Relaxed structures from a DFT study of these cases:
- rutile TiO2 with 3 Sc for Ti and 1 interstitial Sc in 12 formula units; lowest arrangement found, stress-free
- anatase TiO2 with 3 Sc for Ti and 1 interstitial Sc in 12 formula units; lowest arrangement found, stress-free

They can include metastable forms, forms that only their symmetry keeps from distorting, and reference structures, such as a clean host or a free molecule. Many lattices were held, and may come from another functional. Learned potentials proposed many of the starting structures, and made any amorphous part.

A crystal, started in the rutile structure (24 O, 4 Sc and 9 Ti atoms), loosely relaxed in PBEsol with the lattice free:
37
Lattice="4.7815 4.9042 -0.0124 4.6532 -4.776 -0.0071 0.0188 0.005 -8.9697" pbc="T T T"
Sc 0.114 -0.025 -8.953
Ti 4.728 0.238 -8.966
Ti 7.086 -2.142 -7.583
O 5.661 -0.822 -7.621
O 3.743 0.995 -7.62
Sc 7.127 2.48 -7.472
O 8.592 1.003 -7.366
O 0.993 -0.861 -7.317
Ti 0.188 0.137 -6.022
Sc 4.641 0.076 -5.994
O 3.331 3.317 -6.001
O 6.113 -3.203 -5.935
O 6.13 1.59 -5.871
O 3.293 -1.529 -5.823
Ti 7.005 -2.183 -4.625
Ti 7.193 2.355 -4.612
O 8.452 0.908 -4.499
O 0.999 -0.803 -4.366
O 5.754 -0.794 -4.423
O 3.714 0.919 -4.299
O 6.025 -3.059 -2.958
O 3.348 -1.686 -2.966
Ti 9.059 -0.076 -3.014
Sc 2.358 0.004 -3.049
Ti 5.093 0.25 -2.989
O 6.171 1.626 -3.005
O 3.322 3.294 -2.994
O 1.021 -0.838 -1.699
O 3.718 0.844 -1.618
O 8.412 0.924 -1.567
Ti 6.853 -2.24 -1.459
O 5.718 -0.761 -1.508
Ti 2.476 -2.462 -1.423
O 3.284 -1.503 -0.13
O 6.057 1.59 -0.132
O 6.113 -3.153 -0.038
O 3.332 3.338 -0.021

A crystal, started in the rutile structure (24 O, 4 Sc and 9 Ti atoms), loosely relaxed in PBEsol with the lattice free:
37
Lattice="4.7087 4.5903 -0.0032 4.9763 -4.8579 0.0106 -0.007 0.0133 -8.967" pbc="T T T"
O 1.419 1.25 -8.962
O 3.36 -1.423 -8.806
O 6.277 1.279 -8.85
Ti 2.294 -2.2 -7.491
O 5.744 -1.084 -7.473
Sc 2.395 2.207 -7.493
O 4.101 -3.907 -7.447
O 4.006 0.804 -7.39
O 5.615 3.605 -7.371
Ti 9.532 -0.287 -6.098
Ti 4.961 -0.048 -6.113
O 6.429 1.179 -5.995
O 8.131 -1.529 -5.886
O 3.286 -1.436 -5.888
O 1.509 1.28 -5.821
Sc 2.419 -0.065 -4.576
O 4.117 -3.886 -4.499
Ti 7.075 -2.174 -4.469
O 5.694 -1.098 -4.491
O 4.154 0.861 -4.476
Ti 7.428 1.768 -4.497
O 5.427 3.553 -4.454
O 3.307 -1.41 -3.199
O 1.553 1.247 -3.195
O 8.108 -1.525 -3.054
O 6.416 1.126 -3.052
Ti 4.902 -0.026 -2.902
Ti 4.672 4.435 -2.941
O 5.562 3.644 -1.559
O 4.094 -3.874 -1.519
Sc 2.513 -2.343 -1.484
O 5.702 -1.103 -1.473
O 4.006 0.771 -1.515
Sc 2.371 2.191 -1.487
Ti 9.546 -0.16 -0.078
Ti 4.967 -0.215 -0.001
O 3.323 3.239 -0.012

A crystal, started in the rutile structure (24 O, 4 Sc and 9 Ti atoms), loosely relaxed in PBEsol with the lattice free:
37
Lattice="4.7634 4.6772 -0.012 4.8304 -4.7441 0.0156 -0.0033 0.0264 -9.0107" pbc="T T T"
Ti 4.813 -0.074 -8.882
Sc 2.448 -2.376 -7.496
Sc 7.179 -2.404 -7.51
O 5.648 -0.892 -7.526
O 3.928 0.915 -7.488
O 3.942 -3.843 -7.39
O 5.666 3.723 -7.39
Ti 4.795 4.654 -6.093
O 3.354 -1.367 -5.888
O 8.075 -1.42 -5.863
Ti 4.705 0.156 -5.938
O 1.42 1.413 -5.9
O 6.25 1.375 -5.843
Ti 2.636 -2.453 -4.584
Ti 6.98 -2.19 -4.601
O 3.949 -3.729 -4.489
O 5.604 -0.942 -4.503
O 3.903 0.966 -4.471
O 5.586 3.761 -4.432
Sc 4.778 2.357 -3.245
Ti 4.926 -4.382 -2.985
O 6.281 -3.235 -3.03
O 3.314 -1.47 -3.003
O 7.928 -1.381 -3.025
O 6.411 1.282 -3.008
Ti 4.741 -0.368 -2.871
O 5.584 3.657 -1.785
O 3.941 1.002 -1.748
O 3.919 -3.709 -1.54
Ti 7.235 2.185 -1.452
O 5.654 -1.038 -1.444
Ti 2.391 2.33 -1.432
O 8.084 -1.509 -0.109
O 3.307 -1.367 -0.116
O 1.541 1.345 -0.147
O 6.237 1.352 -0.129
Sc 4.805 4.59 -0.026

A crystal, started in the rutile structure (24 O, 4 Sc and 9 Ti atoms), loosely relaxed in PBEsol with the lattice free:
37
Lattice="4.9623 4.8312 -0.0003 4.7531 -4.6224 0.0099 -0.0096 0.0096 -8.9496" pbc="T T T"
Ti 4.934 -4.244 -8.921
O 3.218 -1.356 -8.943
O 6.631 1.513 -8.906
O 4.051 1.123 -7.663
O 5.71 3.813 -7.558
O 5.582 -0.893 -7.516
O 3.96 -3.628 -7.406
Sc 7.109 -2.204 -7.379
Ti 7.406 2.35 -7.38
O 3.251 -1.348 -5.968
O 6.491 1.578 -6.003
O 8.16 -1.235 -5.864
Sc 4.826 0.183 -5.948
Ti 4.796 4.58 -5.914
O 1.591 1.431 -5.791
O 3.819 -3.702 -4.567
O 5.85 3.819 -4.602
Ti 2.526 -2.252 -4.542
Ti 7.098 -2.286 -4.426
O 5.78 -0.764 -4.331
O 3.981 1.119 -4.298
O 3.223 -1.367 -2.998
Sc 0.049 -0.048 -2.993
Ti 5.038 0.35 -3.005
O 8.108 -1.22 -2.892
O 1.591 1.472 -2.948
O 6.453 1.586 -2.913
Ti 2.532 -2.331 -1.593
Ti 7.162 -2.019 -1.594
O 5.634 -0.864 -1.514
O 3.928 -3.582 -1.421
O 4.083 1.125 -1.395
O 5.824 3.825 -1.303
O 7.981 -1.161 -0.073
O 1.565 1.439 -0.084
Sc 4.911 2.456 -0.05
Ti 4.649 -0.295 0.002

A crystal, started in the rutile structure (24 O, 4 Sc and 9 Ti atoms), relaxed in PBEsol with the lattice free:
37
Lattice="4.6567 4.7741 -0.0056 4.7736 -4.8909 0.003 0.0026 0.0081 -8.9692" pbc="T T T"
O 6.047 1.499 -8.964
O 6.125 -3.309 -8.876
O 3.363 -1.625 -8.884
Sc 4.75 -2.493 -7.601
O 0.943 -0.883 -7.499
O 5.737 -0.782 -7.468
O 8.424 0.588 -7.517
O 3.796 0.792 -7.496
Ti 2.709 2.196 -7.488
Ti 6.678 2.516 -7.486
O 6.081 -3.326 -6.207
O 3.43 -1.619 -6.21
O 3.357 3.197 -6.05
O 6.023 1.482 -6.044
Ti 4.88 -0.012 -5.921
Ti 4.589 4.676 -5.898
O 1.006 -0.873 -4.61
O 8.497 0.757 -4.615
Sc 7.025 -2.538 -4.474
Sc 2.49 -2.402 -4.496
O 5.628 -0.899 -4.489
O 3.781 0.802 -4.473
Ti 4.692 0.116 -3.011
Sc 4.653 4.732 -2.997
O 6.117 1.428 -2.882
O 3.188 3.26 -2.871
O 6.122 -3.371 -2.843
O 3.377 -1.514 -2.848
Ti 6.923 -2.381 -1.544
Ti 2.402 -2.319 -1.523
O 3.784 0.83 -1.486
O 1.027 -0.969 -1.371
O 5.667 -0.934 -1.422
O 8.444 0.775 -1.337
Ti 9.277 -0.249 -0.109
Ti 4.803 0.117 -0.115
O 3.317 3.168 -0.012

A crystal, started in the rutile structure (24 O, 4 Sc and 9 Ti atoms), relaxed in r2SCAN+rVV10 with the lattice free:
37
Lattice="4.6523 4.7683 -0.0046 4.7462 -4.8626 0.0025 0.0021 0.0066 -9.0092" pbc="T T T"
O 6.026 1.508 -9.007
O 6.097 -3.295 -8.917
O 3.35 -1.596 -8.927
Sc 4.727 -2.471 -7.643
O 0.928 -0.891 -7.533
O 5.73 -0.772 -7.498
O 8.378 0.619 -7.547
O 3.788 0.815 -7.529
Ti 2.706 2.225 -7.517
Ti 6.654 2.494 -7.516
O 6.048 -3.306 -6.237
O 3.416 -1.594 -6.24
O 5.997 1.493 -6.064
O 3.356 3.196 -6.066
Ti 4.848 -0.005 -5.95
Ti 4.583 4.684 -5.925
O 1.006 -0.854 -4.63
O 8.461 0.778 -4.634
Sc 6.993 -2.524 -4.495
Sc 2.471 -2.374 -4.517
O 5.609 -0.886 -4.511
O 3.762 0.798 -4.489
Ti 4.693 0.117 -3.027
Sc 4.643 4.721 -3.008
O 6.085 -3.346 -2.853
O 3.37 -1.508 -2.854
O 6.094 1.436 -2.899
O 3.189 3.246 -2.885
Ti 6.92 -2.39 -1.555
Ti 2.42 -2.333 -1.525
O 3.758 0.848 -1.492
O 1.021 -0.96 -1.375
O 5.651 -0.916 -1.425
O 8.406 0.804 -1.341
Ti 4.775 0.123 -0.126
Ti 4.521 4.634 -0.114
O 3.318 3.173 -0.011

A crystal, started in the rutile structure (24 O, 4 Sc and 9 Ti atoms), relaxed in LDA with the lattice free:
37
Lattice="4.6009 4.7082 -0.0035 4.6907 -4.7982 0.0025 0.001 0.0057 -8.9307" pbc="T T T"
O 3.31 -1.539 -8.853
O 6.031 -3.281 -8.846
Sc 4.671 -2.435 -7.627
O 0.905 -0.883 -7.466
O 8.256 0.635 -7.461
O 3.754 0.817 -7.452
O 5.689 -0.77 -7.421
Ti 2.673 2.233 -7.432
Ti 6.581 2.431 -7.443
O 5.965 -3.259 -6.191
O 3.388 -1.562 -6.191
O 5.931 1.476 -5.994
O 3.313 3.167 -5.989
Ti 9.217 -0.129 -5.881
Ti 4.778 -0.032 -5.913
O 1 -0.826 -4.593
O 8.364 0.795 -4.575
Sc 2.437 -2.318 -4.475
O 5.54 -0.89 -4.456
O 3.711 0.784 -4.453
Sc 6.903 -2.51 -4.45
Ti 4.636 0.086 -3.018
Sc 4.596 4.648 -2.991
O 6.034 1.414 -2.876
O 3.146 3.211 -2.87
O 6.012 -3.311 -2.82
O 3.338 -1.477 -2.82
Ti 2.434 -2.388 -1.514
Ti 6.853 -2.361 -1.534
O 3.703 0.864 -1.489
O 0.997 -0.958 -1.363
O 5.577 -0.907 -1.404
O 8.312 0.818 -1.326
Ti 4.672 0.123 -0.136
Ti 4.533 4.557 -0.116
O 5.96 1.48 -0.003
O 3.275 3.147 -0.007
